Relaxed structures from a DFT study of the intrinsic stacking fault on (111) in a random zinc-blende Ga0.25Al0.75Sb alloy

They can include metastable forms and reference structures, such as a clean host or a free molecule. Learned potentials proposed many of the starting structures, and made any amorphous part.

The alloy (54 Al, 18 Ga and 72 Sb atoms), relaxed in r2SCAN:
144
Lattice="13.0839 -7.554 0 0 15.1079 0 2.1806 1.259 21.3991" pbc="T T T"
Ga 8.729 -2.518 0.44
Al 13.08 -2.509 0.434
Al 2.18 1.254 0.433
Al 6.551 1.257 0.438
Al 10.908 1.256 0.436
Al 4.36 5.04 0.435
Al 8.729 5.033 0.437
Ga 13.089 5.032 0.424
Ga 2.176 8.819 0.424
Al 6.546 8.822 0.442
Al 10.898 8.815 0.434
Al 4.364 12.59 0.433
Sb 8.728 -2.524 3.102
Sb 13.071 -2.508 3.107
Sb 10.895 1.248 3.109
Sb 2.177 1.261 3.106
Sb 6.549 1.26 3.11
Sb 4.36 5.041 3.107
Sb 8.722 5.023 3.109
Sb 13.085 5.036 3.089
Sb 2.182 8.817 3.09
Sb 6.554 8.819 3.113
Sb 10.892 8.815 3.108
Sb 4.364 12.592 3.104
Al 13.075 -5.031 4
Al 6.549 -1.262 4.004
Ga 10.891 -1.264 3.998
Al 4.364 2.52 4.002
Ga 8.725 2.51 3.998
Al 13.08 2.516 3.99
Al 2.174 6.301 3.996
Al 6.546 6.296 4.006
Al 10.902 6.291 3.996
Al 4.366 10.074 4
Ga 8.725 10.079 4.004
Al 2.181 13.847 3.999
Sb 13.085 -5.039 6.682
Sb 6.545 -1.269 6.69
Sb 10.886 -1.27 6.673
Sb 4.364 2.521 6.685
Sb 8.72 2.519 6.672
Sb 13.086 2.515 6.675
Sb 2.175 6.299 6.68
Sb 6.542 6.313 6.688
Sb 10.911 6.295 6.679
Sb 4.367 10.078 6.687
Sb 8.718 10.08 6.682
Sb 2.196 13.84 6.685
Ga 8.717 -2.521 7.586
Al 13.073 -2.52 7.578
Al 2.184 1.255 7.583
Al 6.544 1.253 7.582
Al 10.9 1.252 7.57
Al 4.36 5.044 7.582
Al 8.724 5.041 7.574
Al 13.092 5.031 7.58
Al 2.183 8.816 7.583
Ga 6.544 8.829 7.577
Al 10.902 8.815 7.582
Ga 4.375 12.586 7.586
Sb 8.725 -2.506 10.261
Sb 13.068 -2.523 10.264
Sb 10.906 1.244 10.259
Sb 2.167 1.265 10.268
Sb 6.541 1.253 10.267
Sb 4.356 5.035 10.265
Sb 8.726 5.032 10.258
Sb 13.086 5.029 10.263
Sb 2.181 8.812 10.265
Sb 6.547 8.818 10.251
Sb 10.91 8.816 10.267
Sb 4.373 12.6 10.256
Ga 6.548 -1.258 11.148
Al 6.542 6.296 11.146
Al 4.364 10.078 11.147
Ga 13.078 -5.031 11.157
Ga 10.901 -1.261 11.158
Al 4.356 2.514 11.157
Al 8.729 2.51 11.156
Al 13.082 2.51 11.16
Al 2.169 6.291 11.16
Al 10.907 6.291 11.159
Al 8.726 10.079 11.151
Al 2.182 13.849 11.153
Sb 13.083 -5.044 13.815
Sb 6.546 -1.255 13.812
Sb 10.915 -1.251 13.819
Sb 4.361 2.516 13.828
Sb 8.735 2.527 13.827
Sb 13.086 2.517 13.835
Sb 2.17 6.298 13.832
Sb 6.535 6.302 13.821
Sb 10.904 6.282 13.832
Sb 4.354 10.079 13.822
Sb 8.718 10.074 13.824
Sb 2.183 13.831 13.825
Al 10.906 -3.775 14.704
Al 4.358 -0.008 14.715
Al 8.729 0.006 14.705
Ga 13.085 0.008 14.715
Al 2.175 3.773 14.716
Al 6.545 3.781 14.712
Ga 10.913 3.772 14.719
Al 13.088 7.544 14.712
Al 4.35 7.562 14.716
Al 8.721 7.551 14.714
Ga 2.179 11.323 14.719
Al 6.534 11.338 14.715
Sb 10.9 -3.776 17.378
Sb 4.353 -0.011 17.391
Sb 8.721 0 17.378
Sb 13.094 0.002 17.376
Sb 2.176 3.758 17.391
Sb 6.536 3.778 17.383
Sb 10.905 3.778 17.38
Sb 4.35 7.556 17.388
Sb 8.715 7.559 17.386
Sb 13.091 7.557 17.385
Sb 2.188 11.325 17.378
Sb 6.531 11.343 17.391
Al 8.722 -2.514 18.276
Al 13.083 -2.519 18.271
Ga 2.182 1.246 18.279
Al 6.537 1.256 18.274
Al 10.908 1.256 18.267
Al 4.352 5.034 18.276
Al 8.721 5.037 18.269
Al 13.093 5.036 18.27
Ga 2.182 8.818 18.267
Al 6.529 8.822 18.279
Al 10.905 8.814 18.273
Ga 4.35 12.586 18.277
Sb 8.735 -2.51 20.949
Sb 13.08 -2.512 20.943
Sb 2.18 1.25 20.941
Sb 6.546 1.26 20.946
Sb 10.91 1.25 20.942
Sb 4.358 5.036 20.948
Sb 8.727 5.037 20.942
Sb 13.094 5.037 20.945
Sb 2.189 8.82 20.932
Sb 10.901 8.812 20.945
Sb 4.358 12.587 20.939
Sb 6.538 8.826 20.952

The alloy (54 Al, 18 Ga and 72 Sb atoms), relaxed in r2SCAN:
144
Lattice="13.0839 -7.554 0 0 15.1079 0 -2.1806 1.259 21.3991" pbc="T T T"
Al 4.36 -2.518 0.433
Ga 8.726 -2.517 0.441
Al 2.177 1.254 0.434
Al 6.548 1.258 0.437
Al 10.906 1.257 0.436
Al -0.006 5.044 0.434
Al 4.357 5.04 0.435
Al 8.726 5.034 0.437
Ga 2.172 8.819 0.424
Al 6.541 8.822 0.442
Al 10.896 8.814 0.434
Ga 0.002 12.585 0.424
Sb 4.363 -2.517 3.104
Sb 8.728 -2.522 3.102
Sb 2.179 1.26 3.107
Sb 6.55 1.261 3.108
Sb 10.9 1.251 3.11
Sb -0.009 5.045 3.107
Sb 4.359 5.041 3.107
Sb 8.726 5.023 3.109
Sb 2.181 8.818 3.089
Sb 6.551 8.818 3.113
Sb 10.898 8.811 3.107
Sb 0.002 12.589 3.089
Ga 8.728 -5.032 3.992
Al 6.545 -1.261 4.003
Ga 10.896 -1.262 3.995
Al -0.007 2.523 4.002
Al 4.364 2.52 4.002
Ga 8.727 2.51 3.996
Al 2.175 6.305 3.999
Al 6.547 6.293 4.003
Al 10.906 6.288 4
Al 0.001 10.073 3.997
Al 4.361 10.075 4.003
Al 2.179 13.845 4.001
Sb 6.526 -1.27 6.686
Sb 10.895 -1.26 6.67
Sb 0.004 2.52 6.684
Sb 4.359 2.521 6.684
Sb 8.722 2.513 6.669
Sb 2.179 6.317 6.684
Sb 6.546 6.297 6.684
Sb 10.924 6.284 6.685
Sb 0.01 10.08 6.685
Sb 4.353 10.079 6.692
Sb 8.724 10.068 6.668
Sb 2.182 13.84 6.688
Al 8.714 -2.525 7.576
Al 2.182 1.252 7.586
Al 6.54 1.253 7.578
Al 10.907 1.26 7.569
Al -0.002 5.045 7.576
Al 4.36 5.045 7.58
Al 8.732 5.031 7.574
Ga 2.18 8.827 7.586
Al 6.542 8.818 7.58
Al 10.905 8.809 7.578
Ga 0.016 12.586 7.589
Ga 4.352 12.588 7.593
Sb 4.362 -2.505 10.266
Sb 8.709 -2.526 10.263
Sb 6.546 1.247 10.264
Sb 2.179 1.252 10.27
Sb 10.902 1.256 10.256
Sb -0.007 5.035 10.261
Sb 4.362 5.035 10.262
Sb 8.725 5.028 10.259
Sb 2.183 8.817 10.257
Sb 6.551 8.818 10.266
Sb 10.888 8.818 10.264
Sb 0.013 12.599 10.258
Al 2.177 6.295 11.149
Al -0.001 10.076 11.147
Ga 8.718 -5.031 11.159
Ga 2.185 -1.257 11.153
Ga 6.542 -1.261 11.157
Al 10.891 -1.262 11.157
Al -0.008 2.514 11.155
Al 4.366 2.512 11.157
Al 8.724 2.511 11.159
Al 6.547 6.293 11.157
Al 10.904 6.294 11.151
Al 4.365 10.079 11.151
Sb 2.184 -1.255 13.815
Sb 6.554 -1.252 13.818
Sb 10.892 -1.256 13.83
Sb -0.002 2.517 13.827
Sb 4.373 2.527 13.828
Sb 8.726 2.518 13.835
Sb 2.172 6.301 13.823
Sb 6.543 6.283 13.83
Sb 10.905 6.278 13.824
Sb -0.009 10.079 13.822
Sb 4.356 10.074 13.824
Sb 8.722 10.064 13.816
Al 6.545 -3.775 14.704
Al 10.898 -3.78 14.716
Al 4.369 0.005 14.705
Ga 8.725 0.008 14.715
Al 2.183 3.78 14.713
Ga 6.552 3.772 14.718
Ga 10.902 3.769 14.72
Al 8.727 7.544 14.712
Al -0.013 7.561 14.717
Al 4.36 7.551 14.714
Al 2.173 11.337 14.715
Al -0.004 15.1 14.715
Sb 6.543 -3.775 17.378
Sb 10.903 -3.796 17.391
Sb 4.364 0 17.378
Sb 8.736 0.001 17.376
Sb 2.178 3.777 17.384
Sb 6.548 3.778 17.379
Sb 10.914 3.771 17.379
Sb -0.008 7.556 17.388
Sb 4.358 7.559 17.386
Sb 8.734 7.557 17.385
Sb 2.173 11.342 17.391
Sb -0.005 15.097 17.391
Al 4.363 -2.514 18.276
Al 8.725 -2.519 18.272
Al 2.179 1.256 18.275
Al 6.549 1.256 18.267
Ga 10.907 1.264 18.267
Al -0.007 5.033 18.277
Al 4.363 5.037 18.269
Al 8.734 5.036 18.27
Al 2.171 8.822 18.279
Al 6.546 8.814 18.273
Ga 10.908 8.8 18.279
Ga -0.009 12.586 18.277
Sb 4.37 -2.509 20.949
Sb 8.715 -2.512 20.944
Sb 2.181 1.26 20.946
Sb 6.546 1.251 20.943
Sb 10.907 1.266 20.933
Sb -0.006 5.035 20.948
Sb 4.362 5.037 20.942
Sb 8.729 5.037 20.944
Sb 6.535 8.813 20.945
Sb 10.899 8.803 20.94
Sb -0.007 12.587 20.938
Sb 2.172 8.825 20.951

The alloy (54 Al, 18 Ga and 72 Sb atoms), relaxed in r2SCAN:
144
Lattice="13.0839 -7.554 0 0 15.1079 0 0 -2.518 21.399" pbc="T T T"
Al 10.898 -6.296 0.433
Al 4.362 -2.522 0.434
Ga 8.728 -2.52 0.441
Al 13.08 -2.512 0.434
Al 2.179 1.252 0.434
Al 6.549 1.255 0.437
Al 10.907 1.254 0.436
Al 4.359 5.038 0.435
Al 8.726 5.032 0.438
Ga 2.173 8.816 0.423
Al 6.544 8.818 0.441
Ga 0.003 12.583 0.424
Sb 10.895 -6.294 3.106
Sb 4.363 -2.518 3.106
Sb 8.729 -2.524 3.102
Sb 13.076 -2.507 3.107
Sb 2.179 1.263 3.106
Sb 6.549 1.263 3.109
Sb 10.898 1.252 3.109
Sb 4.361 5.043 3.107
Sb 8.721 5.025 3.11
Sb 2.181 8.816 3.088
Sb 6.553 8.816 3.111
Sb 0 12.589 3.09
Ga 8.725 -5.033 3.998
Al 13.075 -5.03 4.001
Al 2.178 -1.259 3.997
Al 6.548 -1.259 4
Ga 10.896 -1.262 3.993
Al 4.364 2.525 4.004
Ga 8.726 2.513 3.998
Al 2.178 6.304 4
Al 6.544 6.296 4.011
Al 10.902 6.29 3.996
Al 0 10.069 3.996
Al 4.364 10.069 4
Sb 8.71 -5.045 6.673
Sb 13.079 -5.034 6.683
Sb 2.183 -1.259 6.682
Sb 6.539 -1.259 6.683
Sb 10.9 -1.265 6.666
Sb 4.36 2.538 6.687
Sb 8.726 2.52 6.671
Sb 2.188 6.305 6.687
Sb 6.536 6.303 6.696
Sb 10.907 6.288 6.68
Sb 0.019 10.065 6.682
Sb 4.362 10.063 6.688
Al 10.894 -6.3 7.578
Al 4.361 -2.525 7.586
Al 8.72 -2.526 7.575
Al 2.181 1.265 7.581
Al 6.542 1.266 7.575
Al 10.91 1.254 7.566
Al 0.002 5.041 7.576
Al 8.723 5.038 7.583
Ga 4.36 5.052 7.585
Ga 2.195 8.811 7.589
Ga 6.537 8.815 7.587
Al 0.005 12.585 7.585
Sb 10.889 -6.302 10.265
Sb 4.359 -2.526 10.27
Sb 8.726 -2.533 10.262
Sb 13.082 -2.519 10.26
Sb 2.176 1.257 10.265
Sb 6.545 1.257 10.258
Sb 10.904 1.251 10.253
Sb 4.363 5.041 10.256
Sb 8.732 5.037 10.268
Sb 13.071 5.041 10.269
Sb 2.192 8.823 10.258
Sb 6.545 8.827 10.262
Al 4.36 2.519 11.149
Al 2.18 6.301 11.148
Al 6.546 6.302 11.149
Ga 8.722 -5.039 11.16
Al 13.073 -5.039 11.158
Al 2.175 -1.264 11.159
Al 6.548 -1.266 11.155
Al 10.902 -1.265 11.158
Al 8.728 2.513 11.158
Al 13.082 2.515 11.151
Ga 10.898 6.299 11.158
Ga 4.367 10.072 11.15
Sb 8.734 -5.029 13.82
Sb 13.073 -5.033 13.83
Sb 2.18 -1.261 13.829
Sb 10.906 -1.259 13.834
Sb 6.554 -1.25 13.826
Sb 4.354 2.524 13.822
Sb 8.724 2.504 13.831
Sb 2.172 6.302 13.823
Sb 6.537 6.297 13.822
Sb 10.903 6.287 13.816
Sb 0.001 10.054 13.824
Sb 4.365 10.075 13.813
Al 13.078 -7.557 14.717
Al 6.549 -3.771 14.705
Ga 10.905 -3.768 14.714
Al 4.364 0.003 14.713
Ga 8.732 -0.006 14.719
Ga 13.082 -0.008 14.72
Al 2.168 3.784 14.716
Al 6.541 3.774 14.713
Al 10.908 3.767 14.712
Al 4.354 7.561 14.715
Al 8.725 7.556 14.704
Al 2.177 11.322 14.715
Sb 13.081 -7.569 17.391
Sb 6.542 -3.774 17.378
Sb 10.915 -3.772 17.376
Sb 4.358 0.003 17.384
Sb 8.727 0.004 17.38
Sb 2.171 3.782 17.388
Sb 6.537 3.786 17.385
Sb 10.913 3.783 17.385
Sb 0.009 7.551 17.379
Sb 4.352 7.569 17.391
Sb 8.721 7.559 17.378
Sb 2.174 11.322 17.391
Al 10.904 -6.294 18.271
Al 4.358 -2.519 18.275
Al 8.728 -2.519 18.267
Al 2.173 1.259 18.276
Al 6.542 1.262 18.269
Al 10.913 1.261 18.271
Ga 0.002 5.043 18.267
Al 4.35 5.047 18.278
Al 8.726 5.039 18.273
Ga 2.171 8.811 18.277
Al 6.542 8.819 18.276
Ga 0.003 12.579 18.279
Sb 10.898 -6.292 20.944
Sb 4.364 -2.521 20.947
Sb 8.728 -2.53 20.943
Sb 2.177 1.255 20.948
Sb 6.545 1.257 20.941
Sb 10.91 1.257 20.945
Sb 0.006 5.039 20.932
Sb 8.719 5.032 20.944
Sb 13.082 5.023 20.941
Sb 2.175 8.806 20.939
Sb 6.552 8.818 20.949
Sb 4.354 5.045 20.951

The alloy (54 Al, 18 Ga and 72 Sb atoms), relaxed in r2SCAN:
144
Lattice="13.0839 -7.554 0 0 15.1079 0 -2.1806 1.259 21.3991" pbc="T T T"
Ga 8.73 -2.519 0.443
Al 2.18 1.251 0.436
Al 6.551 1.255 0.441
Al 10.91 1.256 0.441
Al -0.002 5.042 0.439
Al 4.36 5.038 0.437
Al 8.727 5.033 0.442
Ga 2.176 8.818 0.427
Al 6.544 8.82 0.443
Al 10.898 8.813 0.438
Ga 0.004 12.585 0.426
Al 4.364 12.586 0.435
Sb 4.361 -2.517 3.107
Sb 8.73 -2.521 3.105
Sb 2.175 1.26 3.11
Sb 6.549 1.26 3.114
Sb 10.897 1.253 3.116
Sb -0.01 5.048 3.113
Sb 4.358 5.038 3.108
Sb 8.719 5.024 3.115
Sb 2.179 8.818 3.092
Sb 6.551 8.819 3.115
Sb 10.892 8.817 3.112
Sb -0.005 12.592 3.09
Ga 8.722 -5.027 3.996
Al 6.547 -1.263 4
Ga 10.896 -1.259 3.996
Al -0.009 2.524 4
Al 4.363 2.518 4
Ga 8.724 2.512 3.998
Al 2.179 6.304 3.995
Al 6.54 6.296 4.003
Al 10.898 6.294 3.994
Al 0 10.075 3.992
Al 4.362 10.073 4
Al 2.176 13.845 3.995
Sb 8.714 -5.028 6.659
Sb 6.543 -1.275 6.672
Sb 10.907 -1.256 6.658
Sb 0.001 2.518 6.671
Sb 4.362 2.507 6.672
Sb 8.723 2.516 6.658
Sb 2.192 6.304 6.669
Sb 6.533 6.301 6.674
Sb 10.901 6.299 6.667
Sb 0.014 10.081 6.667
Sb 4.361 10.074 6.678
Sb 2.181 13.836 6.669
Al 10.898 -3.775 7.559
Al 4.362 -0.016 7.57
Al 8.721 -0.005 7.558
Al 2.185 3.781 7.564
Al 6.54 3.777 7.56
Al 10.906 3.778 7.556
Al 0.006 7.56 7.558
Ga 4.361 7.563 7.565
Al 8.716 7.563 7.562
Ga 2.188 11.331 7.568
Ga 6.541 11.325 7.565
Al 0.004 15.102 7.567
Sb 6.553 -3.772 10.241
Sb 10.897 -3.783 10.245
Sb 8.713 -0.002 10.246
Sb 2.182 3.774 10.247
Sb 6.544 3.778 10.245
Sb 10.895 3.777 10.241
Sb -0.009 7.554 10.243
Sb 4.36 7.557 10.237
Sb 8.726 7.568 10.247
Sb 2.18 11.34 10.24
Sb 0.013 -0.008 10.25
Sb 4.366 -0.014 10.256
Ga 8.721 -5.029 11.141
Ga 2.188 -1.263 11.144
Ga 6.547 -1.265 11.146
Al 10.891 -1.263 11.148
Al 0 2.512 11.145
Al 4.366 2.514 11.148
Al 2.177 6.297 11.139
Al 6.544 6.3 11.142
Al 10.907 6.295 11.146
Al -0.005 10.078 11.14
Al 4.365 10.08 11.133
Al 8.719 2.515 11.151
Sb 2.186 -1.256 13.817
Sb 6.558 -1.253 13.82
Sb 10.889 -1.256 13.831
Sb 0 2.515 13.828
Sb 4.375 2.528 13.83
Sb 8.724 2.519 13.839
Sb 2.171 6.301 13.824
Sb 6.54 6.283 13.829
Sb 10.903 6.276 13.829
Sb -0.013 10.08 13.825
Sb 4.357 10.073 13.82
Sb 8.722 10.064 13.813
Al 6.545 -3.777 14.706
Al 10.897 -3.781 14.718
Al 4.372 0.005 14.707
Ga 8.725 0.009 14.723
Al 2.183 3.78 14.717
Ga 6.551 3.774 14.726
Ga 10.899 3.77 14.73
Al 8.724 7.544 14.714
Al -0.014 7.562 14.719
Al 4.358 7.551 14.716
Al 2.172 11.336 14.717
Al -0.004 15.098 14.718
Sb 6.541 -3.775 17.38
Sb 10.9 -3.796 17.393
Sb 4.363 0.001 17.38
Sb 8.735 0.003 17.383
Sb 2.176 3.778 17.388
Sb 6.546 3.78 17.386
Sb 10.912 3.772 17.387
Sb -0.01 7.556 17.391
Sb 4.355 7.561 17.388
Sb 8.731 7.559 17.387
Sb 2.172 11.343 17.392
Sb -0.007 15.098 17.394
Al 4.362 -2.514 18.278
Al 8.724 -2.52 18.275
Al 2.178 1.256 18.278
Al 6.548 1.257 18.271
Ga 10.907 1.264 18.273
Al -0.009 5.034 18.279
Al 4.36 5.038 18.272
Al 8.732 5.038 18.275
Al 2.169 8.822 18.281
Al 6.544 8.814 18.276
Ga 10.906 8.801 18.282
Ga -0.008 12.586 18.28
Sb 8.719 -2.513 20.947
Sb 6.55 1.249 20.947
Sb 2.185 1.257 20.949
Sb 10.912 1.263 20.938
Sb 4.366 5.034 20.945
Sb 8.731 5.035 20.949
Sb 6.539 8.811 20.948
Sb 10.901 8.802 20.943
Sb -0.004 12.585 20.941
Sb 4.374 -2.511 20.951
Sb -0.003 5.032 20.95
Sb 2.175 8.822 20.953

The alloy (54 Al, 18 Ga and 72 Sb atoms), relaxed in r2SCAN:
144
Lattice="13.0839 -7.554 0 0 15.1079 0 0 -2.518 21.399" pbc="T T T"
Al 10.897 -6.293 0.438
Al 4.362 -2.519 0.435
Ga 8.729 -2.517 0.443
Al 13.081 -2.509 0.438
Al 2.178 1.253 0.437
Al 6.55 1.257 0.442
Al 10.908 1.259 0.441
Al 4.359 5.041 0.436
Al 8.725 5.035 0.442
Ga 2.175 8.82 0.427
Al 6.542 8.822 0.443
Ga 0.002 12.587 0.426
Sb 10.894 -6.294 3.112
Sb 4.363 -2.52 3.107
Sb 8.732 -2.524 3.104
Sb 13.076 -2.51 3.112
Sb 2.177 1.257 3.11
Sb 6.552 1.257 3.115
Sb 10.898 1.25 3.116
Sb 4.361 5.036 3.107
Sb 8.72 5.021 3.115
Sb 13.081 5.035 3.09
Sb 2.181 8.815 3.092
Sb 6.553 8.816 3.114
Ga 8.724 -5.03 3.996
Al 13.076 -5.032 4
Al 2.177 -1.266 3.996
Al 6.549 -1.266 4.001
Ga 10.898 -1.262 3.994
Al 4.364 2.517 3.998
Ga 8.726 2.51 3.999
Al 2.181 6.301 3.995
Al 6.542 6.294 4.005
Al 10.9 6.29 3.994
Al 0.001 10.073 3.993
Al 4.364 10.07 3.997
Sb 8.714 -5.028 6.66
Sb 2.179 -1.273 6.67
Sb 6.543 -1.276 6.673
Sb 10.908 -1.257 6.655
Sb 0 2.518 6.671
Sb 4.361 2.511 6.669
Sb 8.724 2.519 6.66
Sb 2.193 6.305 6.669
Sb 6.532 6.304 6.677
Sb 10.9 6.299 6.666
Sb 0.012 10.082 6.668
Sb 4.361 10.073 6.675
Ga 6.538 -3.788 7.566
Al 10.897 -3.774 7.559
Al -0.001 -0.006 7.567
Al 4.361 -0.012 7.564
Al 8.724 -0.004 7.555
Al 2.184 3.782 7.564
Al 6.54 3.779 7.562
Al 10.907 3.781 7.562
Al 0.006 7.56 7.556
Ga 4.361 7.567 7.568
Al 8.719 7.563 7.564
Ga 2.19 11.326 7.568
Sb 6.548 -3.79 10.242
Sb 10.891 -3.778 10.246
Sb 4.361 -0.004 10.246
Sb 8.726 0.003 10.241
Sb 13.075 -0.001 10.24
Sb 2.175 3.778 10.247
Sb 6.543 3.782 10.246
Sb 10.904 3.79 10.248
Sb 4.361 7.562 10.24
Sb 2.191 11.322 10.24
Sb 13.079 -7.562 10.25
Sb 8.734 7.564 10.251
Ga 8.725 -5.036 11.149
Al 13.072 -5.039 11.147
Al 2.182 -1.268 11.143
Al 6.548 -1.263 11.14
Al 4.36 2.519 11.144
Al 8.725 2.521 11.149
Al 2.176 6.302 11.14
Al 6.546 6.305 11.142
Ga 10.902 6.301 11.145
Al 0.002 10.071 11.142
Ga 4.369 10.071 11.13
Al 10.899 -1.261 11.151
Sb 8.738 -5.027 13.821
Sb 13.071 -5.033 13.831
Sb 2.181 -1.265 13.827
Sb 6.556 -1.251 13.825
Sb 10.905 -1.258 13.839
Sb 4.352 2.522 13.827
Sb 8.721 2.504 13.833
Sb 2.168 6.303 13.825
Sb 6.537 6.297 13.825
Sb 10.903 6.287 13.816
Sb 0 10.053 13.827
Sb 4.366 10.077 13.808
Al 13.079 -7.559 14.717
Al 6.55 -3.773 14.706
Ga 10.906 -3.768 14.724
Al 4.365 0 14.715
Ga 8.731 -0.006 14.726
Ga 13.081 -0.007 14.729
Al 2.167 3.785 14.72
Al 6.539 3.774 14.718
Al 10.906 3.766 14.715
Al 4.352 7.562 14.716
Al 8.725 7.556 14.707
Al 2.178 11.319 14.717
Sb 13.082 -7.573 17.392
Sb 6.543 -3.776 17.38
Sb 10.916 -3.774 17.383
Sb 4.357 -0.001 17.386
Sb 8.726 0.002 17.386
Sb 2.17 3.779 17.391
Sb 6.536 3.783 17.39
Sb 10.912 3.781 17.388
Sb 0.008 7.549 17.387
Sb 4.352 7.567 17.391
Sb 8.722 7.556 17.381
Sb 2.175 11.32 17.394
Al 10.905 -6.297 18.275
Al 4.358 -2.521 18.278
Al 8.728 -2.521 18.272
Al 2.173 1.256 18.278
Al 6.54 1.26 18.273
Al 10.912 1.261 18.276
Ga 0.003 5.042 18.273
Al 4.349 5.047 18.28
Al 8.725 5.037 18.276
Ga 2.172 8.81 18.28
Al 6.543 8.818 18.278
Ga 0.003 12.578 18.281
Sb 10.899 -6.287 20.947
Sb 4.364 -2.516 20.95
Sb 8.729 -2.525 20.947
Sb 2.176 1.258 20.95
Sb 6.544 1.259 20.945
Sb 10.909 1.262 20.949
Sb 0.006 5.044 20.938
Sb 8.718 5.037 20.949
Sb 13.08 5.028 20.943
Sb 2.175 8.811 20.941
Sb 4.354 5.049 20.952
Sb 6.553 8.823 20.951

The alloy (54 Al, 18 Ga and 72 Sb atoms), relaxed in r2SCAN:
144
Lattice="13.0839 -7.554 0 0 15.1079 0 2.1806 1.259 21.3993" pbc="T T T"
Ga 8.727 -2.519 0.443
Al 13.08 -2.511 0.439
Al 2.176 1.251 0.436
Al 6.548 1.255 0.441
Al 10.907 1.256 0.441
Al 4.357 5.038 0.436
Al 8.724 5.032 0.443
Ga 13.085 5.031 0.426
Ga 2.174 8.817 0.426
Al 6.541 8.82 0.443
Al 10.895 8.813 0.437
Al 4.361 12.587 0.435
Sb 8.734 -2.522 3.105
Sb 13.078 -2.506 3.112
Sb 2.179 1.26 3.109
Sb 6.553 1.261 3.114
Sb 10.899 1.253 3.115
Sb 4.362 5.039 3.107
Sb 8.723 5.024 3.116
Sb 13.083 5.038 3.09
Sb 2.183 8.818 3.091
Sb 6.556 8.819 3.115
Sb 10.895 8.817 3.112
Sb 4.365 12.592 3.107
Al 13.077 -5.029 3.999
Al 6.551 -1.263 3.999
Ga 10.899 -1.259 3.994
Al 4.365 2.519 3.999
Ga 8.727 2.511 4.001
Al 13.086 2.52 3.991
Al 2.181 6.304 3.996
Al 6.543 6.296 4.003
Al 10.902 6.293 3.994
Al 4.365 10.073 3.997
Ga 8.726 10.081 3.999
Al 2.179 13.845 3.996
Sb 13.083 -5.035 6.67
Sb 6.544 -1.273 6.67
Sb 10.906 -1.256 6.657
Sb 4.36 2.51 6.67
Sb 8.723 2.515 6.662
Sb 13.095 2.525 6.665
Sb 2.189 6.303 6.67
Sb 6.531 6.301 6.674
Sb 10.901 6.298 6.666
Sb 4.36 10.072 6.674
Sb 8.716 10.081 6.663
Sb 2.179 13.836 6.67
Al 10.902 -3.771 7.562
Al 4.363 -0.014 7.566
Al 8.724 -0.008 7.562
Al 13.087 0.005 7.561
Al 2.182 3.779 7.566
Al 6.538 3.777 7.561
Al 10.907 3.778 7.559
Ga 4.359 7.562 7.564
Al 8.715 7.56 7.56
Al 13.084 7.552 7.569
Ga 2.186 11.326 7.562
Ga 6.537 11.327 7.56
Sb 4.374 -0.01 10.249
Sb 13.07 -0.003 10.246
Sb 2.176 3.768 10.249
Sb 6.543 3.774 10.245
Sb 10.903 3.78 10.243
Sb 4.354 7.553 10.237
Sb 8.724 7.562 10.244
Sb 2.173 11.329 10.234
Sb 6.545 11.339 10.235
Sb 10.913 -3.768 10.251
Sb 8.729 -0.011 10.252
Sb 13.087 7.565 10.252
Ga 13.082 -5.03 11.145
Ga 6.551 -1.264 11.139
Al 4.363 2.51 11.146
Al 8.727 2.515 11.147
Al 13.08 2.516 11.146
Al 2.169 6.291 11.143
Al 6.54 6.298 11.137
Al 10.905 6.299 11.148
Al 4.359 10.078 11.13
Al 8.727 10.083 11.143
Al 2.185 13.845 11.143
Ga 10.905 -1.261 11.154
Sb 13.084 -5.045 13.815
Sb 6.548 -1.256 13.814
Sb 10.919 -1.25 13.825
Sb 4.362 2.514 13.829
Sb 8.736 2.529 13.83
Sb 13.086 2.519 13.836
Sb 2.168 6.299 13.828
Sb 6.531 6.301 13.823
Sb 10.902 6.282 13.833
Sb 4.349 10.079 13.818
Sb 8.719 10.075 13.826
Sb 2.181 13.827 13.827
Al 10.908 -3.775 14.709
Al 4.358 -0.011 14.717
Al 8.731 0.006 14.708
Ga 13.088 0.011 14.723
Al 2.176 3.774 14.717
Al 6.544 3.781 14.717
Ga 10.913 3.773 14.727
Al 13.088 7.543 14.715
Al 4.347 7.563 14.718
Al 8.719 7.551 14.717
Ga 2.178 11.322 14.729
Al 6.532 11.336 14.716
Sb 10.903 -3.775 17.382
Sb 4.355 -0.011 17.394
Sb 8.724 0.001 17.381
Sb 13.097 0.003 17.383
Sb 2.179 3.759 17.392
Sb 6.538 3.778 17.388
Sb 10.908 3.779 17.386
Sb 4.351 7.557 17.39
Sb 8.717 7.56 17.389
Sb 13.093 7.558 17.387
Sb 2.19 11.325 17.386
Sb 6.532 11.344 17.392
Al 8.723 -2.514 18.278
Al 13.086 -2.519 18.275
Ga 2.184 1.247 18.281
Al 6.539 1.256 18.278
Al 10.909 1.256 18.272
Al 4.353 5.034 18.278
Al 8.721 5.038 18.273
Al 13.093 5.038 18.275
Ga 2.184 8.818 18.273
Al 6.53 8.823 18.281
Al 10.906 8.814 18.276
Ga 4.352 12.586 18.28
Sb 13.078 -2.513 20.948
Sb 2.175 1.248 20.943
Sb 10.908 1.249 20.948
Sb 6.543 1.257 20.95
Sb 4.355 5.032 20.95
Sb 8.723 5.034 20.945
Sb 13.088 5.035 20.949
Sb 2.185 8.818 20.938
Sb 10.897 8.81 20.949
Sb 4.354 12.585 20.941
Sb 8.732 -2.512 20.951
Sb 6.533 8.823 20.952
